Relaxed structures from a DFT study of Ti on Al's site at the I1 stacking fault on (0001) in AlN (P63mc)

They can include metastable forms and reference structures, such as a clean host or a free molecule. Learned potentials proposed many of the starting structures, and made any amorphous part.

A guest at one site (Al131N132Ti, charge +1), relaxed in r2SCAN:
264
Lattice="9.3213 -5.3817 0 0 10.7633 0 -1.5536 0.8969 27.4203" pbc="T T T"
N 4.661 -2.69 1.889
N 7.769 -2.691 1.889
N 0.001 0.001 1.89
N 3.107 0.001 1.89
N 6.214 0.001 1.888
N 1.554 2.691 1.89
N 4.661 2.691 1.889
N 7.769 2.691 1.888
N 0.001 5.382 1.888
N 3.108 5.382 1.888
N 6.215 5.382 1.888
N 1.554 8.073 1.889
Al 7.769 -4.485 2.474
Al 3.108 -1.793 2.474
Al 6.215 -1.794 2.473
Al 1.554 0.897 2.476
Al 4.661 0.897 2.474
Al 7.768 0.897 2.472
Al 0.001 3.588 2.474
Al 3.107 3.588 2.474
Al 6.215 3.588 2.473
Al 1.554 6.279 2.473
Al 4.661 6.279 2.472
Al 0.001 8.97 2.474
N 7.769 -4.485 4.379
N 3.108 -1.793 4.379
N 6.215 -1.794 4.375
N 1.554 0.897 4.382
N 4.66 0.897 4.379
N 7.768 0.897 4.375
N 0.001 3.588 4.379
N 3.107 3.588 4.378
N 6.215 3.588 4.375
N 1.554 6.279 4.375
N 4.661 6.279 4.375
N 0 8.971 4.379
Al 4.662 -2.691 4.956
Al 7.768 -2.69 4.957
Al 0 0 4.961
Al 3.108 0 4.961
Al 6.216 0 4.956
Al 1.554 2.691 4.961
Al 4.662 2.692 4.957
Al 7.767 2.691 4.956
Al 0.001 5.383 4.956
Al 3.108 5.383 4.956
Al 6.214 5.382 4.956
Al 1.554 8.072 4.957
N 4.662 -2.691 6.861
N 7.767 -2.69 6.862
N 0.001 0.001 6.873
N 3.107 0.001 6.873
N 6.216 0 6.861
N 1.554 2.691 6.873
N 4.662 2.692 6.862
N 7.767 2.691 6.861
N 0 5.383 6.861
N 3.108 5.383 6.861
N 6.214 5.382 6.861
N 1.554 8.072 6.862
Al 7.763 -4.482 7.438
Al 6.214 -1.793 7.442
Al 1.554 0.897 7.443
Al 4.667 0.9 7.438
Al 7.768 0.897 7.441
Al -0.004 3.592 7.438
Al 3.112 3.592 7.438
Al 6.216 3.589 7.442
Al 1.554 6.278 7.442
Al 4.661 6.279 7.441
Al 0 8.964 7.438
Al 3.108 8.964 7.438
N 7.763 -4.482 9.347
N 6.214 -1.793 9.348
N 4.666 0.899 9.347
N 7.768 0.897 9.346
N -0.004 3.591 9.347
N 3.112 3.591 9.347
N 6.215 3.589 9.348
N 1.554 6.278 9.348
N 4.661 6.279 9.346
N 0 8.965 9.347
N 3.108 8.965 9.347
N 1.554 0.897 9.376
Al 4.665 -2.694 9.93
Al 7.765 -2.688 9.93
Al 3.125 -0.009 9.892
Al 6.22 -0.001 9.93
Al 1.554 2.711 9.892
Al 4.665 2.693 9.93
Al 7.764 2.688 9.93
Al -0.001 5.387 9.93
Al 3.109 5.387 9.93
Al 6.209 5.381 9.93
Al 1.554 8.069 9.93
Al -0.017 10.754 9.892
N 4.667 -2.694 11.834
N 7.769 -2.691 11.835
N 3.139 -0.018 11.825
N 6.221 -0.002 11.834
N 1.554 2.728 11.825
N 4.66 2.691 11.835
N 7.763 2.687 11.834
N 0 5.389 11.834
N 3.108 5.389 11.834
N 6.208 5.379 11.834
N 1.554 8.074 11.835
N -0.031 10.746 11.825
Al 6.213 -1.792 12.432
Ti 1.554 0.898 12.385
Al 4.699 0.909 12.438
Al 7.768 0.897 12.432
Al -0.029 3.615 12.438
Al 3.137 3.615 12.438
Al 6.217 3.589 12.432
Al 1.554 6.277 12.432
Al 4.661 6.279 12.432
Al 7.73 6.291 12.438
Al -0.008 8.931 12.438
Al 3.116 8.931 12.438
N 7.767 -4.485 14.337
N 3.109 -1.795 14.337
N 6.215 -1.794 14.339
N 1.554 0.897 14.327
N 4.663 0.897 14.337
N 7.768 0.897 14.339
N 0 3.59 14.337
N 3.108 3.59 14.337
N 6.214 3.588 14.339
N 1.554 6.28 14.339
N 4.661 6.279 14.339
N -0.001 8.969 14.337
Al 6.209 -3.586 14.957
Al 4.665 -0.899 14.956
Al 7.764 -0.893 14.957
Al -0.024 1.808 14.961
Al 3.132 1.808 14.961
Al 6.22 1.796 14.957
Al 1.554 4.49 14.956
Al 4.665 4.489 14.957
Al 7.764 4.483 14.956
Al -0.001 7.17 14.957
Al 3.109 7.17 14.957
Al 1.554 9.839 14.961
N 6.215 -3.588 16.846
N 1.554 -0.895 16.842
N 4.661 -0.896 16.845
N 7.769 -0.897 16.846
N 0.002 1.793 16.842
N 3.106 1.793 16.842
N 6.214 1.794 16.846
N 1.554 4.485 16.845
N 4.661 4.485 16.846
N 7.768 4.485 16.845
N 0.001 7.177 16.846
N 3.108 7.177 16.846
Al 6.215 -1.794 17.45
Al 6.214 3.588 17.45
Al 1.554 6.279 17.45
Al 3.11 -1.794 17.45
Al 1.554 0.897 17.451
Al 4.663 0.896 17.451
Al 7.768 0.897 17.45
Al 0.001 3.59 17.45
Al 3.107 3.59 17.451
Al 4.661 6.279 17.45
Al 7.767 6.278 17.45
Al -0.002 8.969 17.45
N 7.769 -4.484 19.34
N 3.107 -1.793 19.34
N 6.214 -1.793 19.34
N 1.554 0.897 19.339
N 4.66 0.898 19.34
N 7.768 0.897 19.341
N 0.001 3.587 19.34
N 3.107 3.587 19.34
N 6.215 3.588 19.34
N 1.554 6.279 19.34
N 4.661 6.279 19.341
N 0.001 8.97 19.34
Al 6.215 -3.587 19.942
Al 1.554 -0.897 19.943
Al 4.661 -0.897 19.942
Al 7.768 -0.897 19.942
Al 0 1.794 19.943
Al 3.108 1.794 19.943
Al 6.215 1.794 19.942
Al 1.554 4.485 19.942
Al 4.661 4.485 19.942
Al 7.768 4.485 19.942
Al 0.001 7.176 19.942
Al 3.107 7.176 19.942
N 6.215 -3.588 21.835
N 1.554 -0.896 21.835
N 4.661 -0.897 21.835
N 7.768 -0.897 21.835
N 0.001 1.794 21.835
N 3.107 1.794 21.835
N 6.215 1.794 21.835
N 1.554 4.485 21.835
N 4.661 4.485 21.835
N 7.768 4.485 21.835
N 0.001 7.176 21.835
N 3.108 7.176 21.835
Al 7.768 -4.484 22.433
Al 3.108 -1.794 22.433
Al 6.215 -1.794 22.432
Al 1.554 0.897 22.433
Al 4.661 0.897 22.433
Al 7.768 0.897 22.432
Al 0.001 3.588 22.433
Al 3.108 3.588 22.433
Al 6.215 3.588 22.432
Al 1.554 6.279 22.432
Al 4.661 6.279 22.432
Al 0 8.97 22.433
N 7.768 -4.484 24.328
N 3.108 -1.793 24.328
N 6.215 -1.794 24.328
N 1.554 0.897 24.328
N 4.661 0.897 24.328
N 7.768 0.897 24.328
N 0.001 3.588 24.328
N 3.108 3.588 24.328
N 6.215 3.588 24.328
N 1.554 6.279 24.328
N 4.661 6.279 24.328
N 0.001 8.97 24.328
Al 6.215 -3.587 24.921
Al 1.554 -0.897 24.922
Al 4.661 -0.897 24.921
Al 7.768 -0.897 24.921
Al 0 1.794 24.922
Al 3.108 1.794 24.922
Al 6.215 1.794 24.921
Al 1.554 4.485 24.921
Al 4.661 4.485 24.921
Al 7.768 4.485 24.921
Al 0.001 7.176 24.921
Al 3.108 7.176 24.921
N 6.215 -3.587 26.819
N 1.554 -0.896 26.82
N 4.661 -0.897 26.819
N 7.768 -0.897 26.819
N 0 1.794 26.82
N 3.107 1.794 26.82
N 6.215 1.794 26.819
N 1.554 4.485 26.819
N 4.661 4.485 26.819
N 7.768 4.485 26.819
N 0.001 7.176 26.819
N 3.108 7.176 26.819
Al 3.107 -1.793 27.408
Al 6.215 -1.794 27.409
Al -1.553 0.897 27.409
Al 1.554 0.897 27.409
Al 4.661 0.897 27.408
Al 0 3.588 27.409
Al 3.107 3.588 27.409
Al 6.215 3.588 27.408
Al -1.553 6.279 27.408
Al 1.554 6.279 27.408
Al 4.661 6.279 27.408
Al 0 8.97 27.409

A guest at one site (Al131N132Ti, charge +1), relaxed in r2SCAN:
264
Lattice="9.3213 -5.3817 0 0 10.7633 0 -1.5536 0.8969 27.4203" pbc="T T T"
N 4.661 -2.691 1.889
N 7.768 -2.691 1.889
N 0.001 0 1.889
N 3.108 0 1.889
N 6.215 0 1.889
N 1.554 2.69 1.889
N 4.661 2.69 1.889
N 7.768 2.69 1.889
N 0.001 5.381 1.889
N 3.108 5.381 1.889
N 6.215 5.381 1.889
N 1.554 8.072 1.889
Al 7.768 -4.485 2.479
Al 3.108 -1.794 2.478
Al 6.215 -1.794 2.478
Al 1.554 0.897 2.479
Al 4.661 0.896 2.478
Al 7.768 0.896 2.478
Al 0.001 3.587 2.479
Al 3.108 3.587 2.478
Al 6.215 3.587 2.478
Al 1.554 6.278 2.478
Al 4.661 6.278 2.478
Al 0.001 8.969 2.478
N 7.768 -4.485 4.379
N 3.108 -1.794 4.378
N 6.215 -1.795 4.378
N 1.554 0.897 4.379
N 4.661 0.896 4.378
N 7.769 0.897 4.378
N 0.001 3.587 4.379
N 3.107 3.587 4.378
N 6.215 3.588 4.378
N 1.554 6.278 4.378
N 4.661 6.278 4.378
N 0.001 8.969 4.378
Al 4.661 -2.691 4.962
Al 7.768 -2.691 4.964
Al 0.001 0 4.964
Al 3.108 -0.001 4.963
Al 6.215 0 4.962
Al 1.554 2.69 4.964
Al 4.661 2.69 4.962
Al 7.768 2.69 4.962
Al 0.001 5.381 4.963
Al 3.108 5.381 4.962
Al 6.215 5.381 4.963
Al 1.554 8.072 4.962
N 4.661 -2.691 6.864
N 7.768 -2.691 6.868
N 0.001 0 6.868
N 3.108 -0.001 6.866
N 6.215 0 6.864
N 1.554 2.69 6.868
N 4.661 2.69 6.864
N 7.768 2.69 6.864
N 0.001 5.381 6.866
N 3.108 5.381 6.864
N 6.215 5.381 6.866
N 1.554 8.072 6.864
Al 7.768 -4.486 7.447
Al 3.108 -1.795 7.446
Al 6.214 -1.794 7.446
Al 1.555 0.896 7.447
Al 4.662 0.897 7.446
Al 7.768 0.897 7.446
Al 0.001 3.588 7.447
Al 3.109 3.588 7.446
Al 6.215 3.586 7.446
Al 1.555 6.279 7.446
Al 4.66 6.279 7.446
Al 0.001 8.967 7.446
N 3.108 -1.796 9.35
N 6.214 -1.794 9.351
N 1.555 0.896 9.355
N 4.663 0.897 9.35
N 7.768 0.898 9.35
N 0.001 3.589 9.355
N 3.109 3.588 9.351
N 6.214 3.586 9.35
N 1.555 6.279 9.35
N 4.66 6.278 9.35
N 7.767 6.277 9.355
N 0.001 8.968 9.351
Al 7.765 -2.689 9.923
Al 3.113 -0.003 9.925
Al 6.215 0 9.931
Al 1.557 2.692 9.923
Al 4.662 2.69 9.931
Al 7.768 2.691 9.931
Al 0.001 5.387 9.925
Al 3.107 5.382 9.931
Al 6.21 5.378 9.925
Al 1.555 8.072 9.931
Al 4.661 8.071 9.931
Al 0.001 10.759 9.923
N 4.663 -2.693 11.837
N 7.768 -2.691 11.836
N 0.001 -0.001 11.836
N 3.113 -0.004 11.834
N 6.217 -0.001 11.837
N 1.555 2.69 11.836
N 4.66 2.689 11.837
N 7.768 2.692 11.837
N 0.001 5.387 11.834
N 3.106 5.381 11.837
N 6.21 5.378 11.834
N 1.555 8.074 11.837
Al 6.211 -1.792 12.419
Al 1.562 0.892 12.376
Al 4.665 0.896 12.419
Al 7.767 0.9 12.419
Al 0.001 3.597 12.376
Al 3.112 3.589 12.419
Al 6.213 3.584 12.419
Al 1.556 6.282 12.419
Al 4.657 6.278 12.419
Al 7.76 6.273 12.376
Al 0.001 8.965 12.419
Al 3.11 8.966 12.419
N 3.112 -1.797 14.337
N 6.215 -1.795 14.339
N 1.575 0.884 14.33
N 4.666 0.894 14.337
N 7.768 0.901 14.337
N 0.001 3.612 14.33
N 3.107 3.587 14.339
N 6.211 3.585 14.337
N 1.554 6.283 14.337
N 4.657 6.276 14.337
N 7.747 6.266 14.33
N 0.001 8.97 14.339
Al 4.659 -0.896 14.947
Ti 0.001 1.793 14.937
Al 6.215 1.793 14.946
Al 4.664 4.486 14.947
Al 0.001 7.173 14.947
Al 3.108 7.175 14.946
Al 7.741 -0.873 14.952
Al 3.143 1.805 14.952
Al 7.761 4.448 14.952
Al 1.581 4.509 14.952
Al 6.18 7.186 14.952
Al 1.562 9.83 14.952
N 6.214 -3.589 16.842
N 1.555 -0.898 16.842
N 4.662 -0.898 16.842
N 7.768 -0.896 16.841
N 3.109 1.793 16.841
N 6.215 1.793 16.841
N 1.554 4.485 16.841
N 4.661 4.484 16.842
N 7.768 4.484 16.842
N 0.001 7.176 16.842
N 3.108 7.175 16.841
N 0.001 1.793 16.855
Al 6.212 -1.793 17.449
Al 4.667 0.894 17.447
Al 7.767 0.903 17.447
Al 3.111 3.589 17.449
Al 6.21 3.583 17.447
Al 1.555 6.284 17.447
Al 4.655 6.276 17.447
Al 0.001 8.965 17.449
Al 3.113 8.965 17.447
Al 1.584 0.879 17.462
Al 0.001 3.622 17.462
Al 7.739 6.261 17.462
N 7.769 -4.485 19.339
N 3.107 -1.794 19.337
N 6.215 -1.795 19.338
N 1.554 0.897 19.339
N 4.661 0.897 19.337
N 7.768 0.896 19.337
N 0.001 3.587 19.339
N 3.107 3.587 19.338
N 6.215 3.588 19.337
N 1.554 6.278 19.337
N 4.662 6.278 19.337
N 0.001 8.969 19.338
Al 6.212 -3.586 19.945
Al 4.661 -0.897 19.942
Al 7.765 -0.895 19.945
Al 0.001 1.793 19.946
Al 3.111 1.795 19.945
Al 6.215 1.793 19.942
Al 1.557 4.486 19.945
Al 4.662 4.485 19.942
Al 7.768 4.481 19.945
Al 0.001 7.174 19.942
Al 3.108 7.175 19.942
Al 1.554 9.862 19.945
N 6.215 -3.588 21.833
N 1.554 -0.897 21.833
N 4.661 -0.897 21.832
N 7.769 -0.898 21.833
N 0.001 1.793 21.833
N 3.107 1.793 21.833
N 6.215 1.793 21.832
N 1.554 4.484 21.833
N 4.661 4.484 21.832
N 7.768 4.485 21.833
N 0.001 7.175 21.832
N 3.108 7.175 21.832
Al 7.768 -4.485 22.436
Al 3.108 -1.795 22.434
Al 6.214 -1.794 22.435
Al 1.554 0.896 22.436
Al 4.662 0.896 22.434
Al 7.768 0.897 22.434
Al 0.001 3.588 22.436
Al 3.108 3.588 22.435
Al 6.214 3.587 22.434
Al 1.554 6.279 22.434
Al 4.661 6.278 22.434
Al 0.001 8.969 22.435
N 7.768 -4.485 24.327
N 3.108 -1.794 24.326
N 6.215 -1.794 24.327
N 1.554 0.897 24.327
N 4.661 0.896 24.326
N 7.768 0.897 24.326
N 0.001 3.587 24.327
N 3.108 3.587 24.327
N 6.215 3.587 24.326
N 1.554 6.278 24.326
N 4.661 6.278 24.326
N 0.001 8.969 24.327
Al 6.215 -3.588 24.924
Al 1.554 -0.898 24.924
Al 4.661 -0.897 24.924
Al 7.768 -0.897 24.924
Al 0.001 1.793 24.925
Al 3.108 1.793 24.924
Al 6.215 1.793 24.924
Al 1.554 4.484 24.924
Al 4.661 4.484 24.924
Al 7.768 4.484 24.924
Al 0.001 7.175 24.924
Al 3.108 7.175 24.924
N 6.215 -3.588 26.819
N 1.554 -0.897 26.819
N 4.661 -0.897 26.819
N 7.768 -0.897 26.819
N 0.001 1.793 26.819
N 3.108 1.793 26.819
N 6.215 1.793 26.819
N 1.554 4.484 26.819
N 4.661 4.484 26.819
N 7.768 4.484 26.819
N 0.001 7.175 26.819
N 3.108 7.175 26.819
Al 3.108 -1.794 27.412
Al 6.215 -1.794 27.412
Al -1.553 0.897 27.412
Al 1.554 0.897 27.412
Al 4.661 0.896 27.412
Al 0.001 3.587 27.412
Al 3.108 3.587 27.412
Al 6.215 3.587 27.412
Al -1.553 6.278 27.412
Al 1.554 6.278 27.412
Al 4.661 6.278 27.412
Al 0.001 8.969 27.412

A guest at one site (Al131N132Ti, charge +1), relaxed in r2SCAN:
264
Lattice="9.3213 -5.3817 0 0 10.7633 0 -1.5536 0.8969 27.4203" pbc="T T T"
N 4.661 -2.691 1.885
N 7.769 -2.69 1.888
N 0.001 0 1.888
N 3.106 0 1.888
N 6.214 0 1.885
N 1.554 2.691 1.891
N 4.66 2.691 1.888
N 7.768 2.691 1.885
N 0 5.381 1.888
N 3.107 5.381 1.888
N 6.214 5.382 1.885
N 1.554 8.072 1.885
Al 7.767 -4.485 2.467
Al 3.107 -1.795 2.466
Al 6.213 -1.793 2.466
Al 1.554 0.897 2.471
Al 4.661 0.897 2.467
Al 7.767 0.897 2.466
Al 0 3.588 2.471
Al 3.107 3.588 2.471
Al 6.215 3.588 2.466
Al 1.554 6.279 2.467
Al 4.662 6.279 2.466
Al 0 8.968 2.466
N 3.107 -1.795 4.371
N 6.214 -1.794 4.371
N 1.554 0.897 4.382
N 4.662 0.896 4.372
N 7.767 0.897 4.371
N 0.001 3.587 4.382
N 3.107 3.587 4.382
N 6.215 3.588 4.371
N 1.554 6.28 4.372
N 4.661 6.279 4.371
N 7.767 6.278 4.372
N 0 8.968 4.371
Al 7.762 -2.693 4.949
Al 3.112 -0.004 4.948
Al 4.666 2.689 4.949
Al -0.001 5.387 4.949
Al 3.108 5.387 4.949
Al -0.005 10.76 4.948
Al 4.661 -2.691 4.951
Al 6.215 -0.001 4.952
Al 1.554 2.691 4.953
Al 7.768 2.691 4.951
Al 6.213 5.381 4.952
Al 1.554 8.074 4.952
N 4.661 -2.691 6.856
N 7.763 -2.693 6.857
N 3.111 -0.003 6.857
N 6.215 0 6.858
N 1.554 2.691 6.886
N 4.666 2.689 6.857
N 7.768 2.691 6.856
N -0.001 5.387 6.857
N 3.108 5.387 6.857
N 6.214 5.381 6.858
N 1.554 8.073 6.858
N -0.004 10.76 6.857
Al 6.209 -1.793 7.44
Al 1.554 0.877 7.403
Al 4.664 0.895 7.44
Al 7.764 0.9 7.44
Al -0.017 3.597 7.403
Al 3.124 3.597 7.403
Al 6.22 3.589 7.44
Al 1.554 6.282 7.44
Al 4.665 6.282 7.44
Al 7.764 6.276 7.44
Al -0.001 8.964 7.44
Al 3.108 8.964 7.44
N 7.769 -4.485 9.346
N 6.208 -1.791 9.344
N 1.554 0.858 9.335
N 4.66 0.897 9.346
N 7.762 0.901 9.344
N -0.033 3.607 9.335
N 3.14 3.607 9.335
N 6.221 3.59 9.344
N 1.554 6.277 9.346
N 4.666 6.283 9.344
N -0.001 8.962 9.344
N 3.108 8.962 9.344
Al 4.661 -2.691 9.942
Al 7.73 -2.702 9.947
Al 3.136 -0.028 9.947
Al 6.216 -0.001 9.941
Ti 1.554 2.69 9.896
Al 4.699 2.679 9.947
Al 7.768 2.691 9.942
Al -0.009 5.42 9.947
Al 3.117 5.42 9.947
Al 6.212 5.38 9.941
Al 1.554 8.075 9.941
Al -0.029 10.736 9.947
N 4.661 -2.691 11.837
N 7.766 -2.691 11.836
N 3.108 -0.002 11.836
N 6.214 0 11.837
N 1.554 2.691 11.823
N 4.663 2.69 11.836
N 7.768 2.691 11.837
N -0.001 5.383 11.836
N 3.108 5.383 11.836
N 6.215 5.382 11.837
N 1.554 8.072 11.837
N -0.001 10.762 11.836
Al 6.209 -1.792 12.443
Al 1.554 0.866 12.449
Al 4.664 0.895 12.444
Al 7.763 0.9 12.443
Al -0.027 3.603 12.449
Al 3.134 3.603 12.449
Al 6.22 3.59 12.443
Al 1.554 6.283 12.444
Al 4.666 6.282 12.443
Al 7.764 6.276 12.444
Al -0.001 8.963 12.443
Al 3.108 8.963 12.443
N 7.768 -4.485 14.344
N 3.107 -1.794 14.344
N 6.215 -1.794 14.344
N 1.554 0.899 14.339
N 4.661 0.897 14.344
N 7.768 0.897 14.344
N 0.002 3.587 14.339
N 3.106 3.587 14.339
N 6.214 3.587 14.344
N 1.554 6.278 14.344
N 4.66 6.278 14.344
N 0 8.97 14.344
Al 6.214 -3.588 14.96
Al 4.661 -0.898 14.96
Al 7.766 -0.896 14.961
Al -0.002 1.793 14.959
Al 3.109 1.793 14.959
Al 6.215 1.794 14.96
Al 1.554 4.487 14.959
Al 4.663 4.486 14.961
Al 7.768 4.484 14.96
Al 0 7.176 14.96
Al 3.107 7.176 14.96
Al 1.554 9.864 14.961
N 6.214 -3.588 16.85
N 1.554 -0.896 16.849
N 4.661 -0.897 16.85
N 7.769 -0.898 16.849
N 0.001 1.794 16.848
N 3.107 1.794 16.848
N 6.214 1.794 16.85
N 1.554 4.484 16.848
N 4.66 4.484 16.849
N 7.768 4.485 16.85
N 0 7.176 16.85
N 3.107 7.176 16.85
Al 7.768 -4.485 17.451
Al 3.107 -1.794 17.451
Al 6.214 -1.794 17.451
Al 1.554 0.897 17.452
Al 4.661 0.897 17.451
Al 7.768 0.897 17.451
Al 0 3.588 17.452
Al 3.107 3.587 17.452
Al 6.214 3.587 17.451
Al 1.554 6.279 17.451
Al 4.66 6.279 17.451
Al 0 8.97 17.451
N 7.768 -4.485 19.344
N 3.107 -1.794 19.344
N 6.214 -1.794 19.344
N 1.554 0.897 19.344
N 4.66 0.897 19.344
N 7.768 0.897 19.344
N 0 3.588 19.344
N 3.107 3.588 19.344
N 6.214 3.588 19.344
N 1.554 6.278 19.344
N 4.661 6.278 19.344
N 0 8.969 19.344
Al 6.214 -3.588 19.942
Al 1.554 -0.897 19.942
Al 4.661 -0.897 19.942
Al 7.768 -0.897 19.942
Al 0 1.794 19.942
Al 3.107 1.794 19.942
Al 6.214 1.794 19.942
Al 1.554 4.485 19.942
Al 4.661 4.485 19.942
Al 7.768 4.485 19.942
Al 0 7.175 19.942
Al 3.107 7.175 19.942
N 6.214 -3.588 21.837
N 1.554 -0.897 21.837
N 4.661 -0.897 21.837
N 7.768 -0.897 21.837
N 0 1.794 21.837
N 3.107 1.794 21.837
N 6.214 1.794 21.837
N 1.554 4.485 21.837
N 4.661 4.485 21.837
N 7.768 4.485 21.837
N 0 7.176 21.837
N 3.107 7.176 21.837
Al 7.768 -4.485 22.431
Al 3.107 -1.794 22.431
Al 6.214 -1.794 22.431
Al 1.553 0.897 22.431
Al 4.661 0.897 22.431
Al 7.768 0.897 22.431
Al 0 3.588 22.431
Al 3.107 3.588 22.431
Al 6.214 3.588 22.431
Al 1.554 6.279 22.431
Al 4.661 6.279 22.431
Al 0 8.969 22.431
N 7.768 -4.485 24.329
N 3.107 -1.794 24.329
N 6.215 -1.794 24.329
N 1.553 0.897 24.329
N 4.661 0.897 24.329
N 7.768 0.897 24.329
N 0 3.588 24.329
N 3.107 3.588 24.329
N 6.214 3.588 24.329
N 1.553 6.278 24.329
N 4.661 6.279 24.329
N 0 8.969 24.329
Al 6.214 -3.588 24.918
Al 1.554 -0.897 24.918
Al 4.661 -0.897 24.918
Al 7.768 -0.897 24.918
Al 0 1.794 24.919
Al 3.107 1.794 24.918
Al 6.214 1.794 24.918
Al 1.553 4.485 24.919
Al 4.661 4.485 24.918
Al 7.768 4.485 24.918
Al 0 7.175 24.918
Al 3.107 7.175 24.918
N 6.215 -3.588 26.819
N 1.554 -0.896 26.818
N 4.661 -0.897 26.818
N 7.768 -0.897 26.82
N 0 1.794 26.82
N 3.107 1.794 26.819
N 6.215 1.794 26.818
N 1.553 4.484 26.82
N 4.66 4.484 26.818
N 7.768 4.485 26.818
N 0 7.175 26.819
N 3.107 7.175 26.818
Al 3.107 -1.794 27.403
Al 6.215 -1.794 27.404
Al -1.553 0.897 27.404
Al 1.553 0.897 27.404
Al 4.661 0.897 27.403
Al 0 3.588 27.406
Al 3.107 3.588 27.404
Al 6.214 3.588 27.403
Al -1.553 6.278 27.404
Al 1.554 6.278 27.404
Al 4.661 6.279 27.403
Al 0 8.969 27.403
